Relaxed point defects in TaRu3 (Pm-3m)

Each is one defect in a periodic cell, named by the atoms that it adds and removes. Nearby atoms may have rearranged, and its site needn't be the most stable one. Unless it was free, the lattice is the bulk crystal's, which may come from another functional.

W in place of one Ta atom (Ru36Ta11W), relaxed in r2SCAN:
48
Lattice="3.8717 7.7433 3.8717 3.8717 3.8717 -7.7433 -7.7433 3.8717 3.8717" pbc="T T T"
Ru 1.962 3.874 -5.826
Ru 0.005 5.811 -5.806
Ru 3.878 5.789 -5.828
Ta 0.005 3.875 -3.87
Ru -1.952 5.829 -3.87
Ru 1.945 5.806 -3.873
Ta 0.017 7.741 -3.874
Ta 3.877 7.746 -3.87
Ru 1.941 9.682 -3.87
Ru 5.836 9.704 -3.872
Ru -3.867 5.829 -1.956
Ru -1.953 7.746 -1.957
Ru 0.005 1.92 -1.913
Ru -1.93 3.875 -1.934
Ru 1.936 3.874 -1.93
Ru 0.003 5.813 -1.939
Ru 1.943 7.746 -1.936
Ru 0.001 9.676 -1.938
Ru 3.88 9.687 -1.938
Ru -1.931 11.618 -1.933
Ru 1.937 11.619 -1.93
Ru -1.909 1.92 0.002
Ta -3.866 3.875 0.001
Ta 0.005 3.892 0.002
Ru -5.802 5.81 0.002
Ru -1.935 5.813 0
Ru 1.945 5.816 0.006
Ta -3.87 7.741 0.014
Ta 0.005 7.746 0.002
Ta 3.88 7.751 -0.01
Ru -1.934 9.677 -0.002
Ru 1.946 9.679 0.003
Ta 0.005 11.6 0.002
Ru -1.927 3.874 1.933
Ru -3.87 5.806 1.942
Ru 0.009 5.816 1.941
Ru -1.934 7.746 1.94
Ru -3.866 9.682 1.938
Ru 0.006 9.679 1.942
Ru -1.926 11.619 1.934
Ru -5.822 3.874 1.958
Ru 1.964 7.747 1.961
W -7.738 3.875 3.874
Ru -5.825 5.789 3.875
Ta -3.867 7.746 3.874
Ta -0.007 7.751 3.877
Ru -1.935 9.687 3.877
Ru -3.868 9.704 5.833

W in place of one Ru atom (Ru35Ta12W), relaxed in r2SCAN:
48
Lattice="3.8717 7.7433 3.8717 3.8717 3.8717 -7.7433 -7.7433 3.8717 3.8717" pbc="T T T"
Ru 2.012 3.87 -5.802
Ru 0.052 5.811 -5.796
W 3.868 5.811 -5.807
Ta 0.033 3.892 -3.866
Ru 1.996 5.819 -3.855
Ta 0.006 7.747 -3.87
Ru 1.933 9.693 -3.856
Ru 5.812 9.682 -3.87
Ta 3.874 7.849 -3.744
Ru 0.001 5.832 -1.952
Ru 1.941 3.875 -1.934
Ru -1.991 7.741 -1.947
Ru 1.923 7.762 -1.92
Ru -0.039 9.681 -1.943
Ru 3.891 9.708 -1.908
Ru 1.941 11.618 -1.934
Ta -0.005 3.969 -0.108
Ru -1.876 1.934 -0.016
Ta -3.826 3.857 0.012
Ru -5.798 5.801 0.006
Ru -1.931 5.811 0.002
Ru 1.937 5.821 -0.001
Ta 3.877 7.746 0.002
Ta -0.035 7.765 -0.007
Ru -1.986 9.686 0.016
Ru 1.939 9.69 -0.006
Ta -0.02 11.604 -0.02
Ru 1.95 13.543 -0.012
Ta -3.854 7.653 0.11
Ru -5.783 3.858 1.924
Ru -1.871 3.882 1.95
Ru 1.87 3.875 1.934
Ru 0.006 5.823 1.94
Ru 1.918 7.75 1.921
Ru 0.004 9.683 1.937
Ru 3.87 9.683 1.918
Ru 1.927 11.614 1.913
Ru 0.004 13.541 1.935
Ru -3.863 5.79 1.957
Ru -1.916 7.75 1.963
Ru -3.858 9.681 1.958
Ru -1.908 11.615 1.955
Ru -5.857 5.802 3.861
Ta -3.894 7.729 3.871
Ta 0.03 7.76 3.895
Ru -1.928 9.673 3.884
Ru -3.881 9.655 5.784
Ta -3.861 11.514 7.619
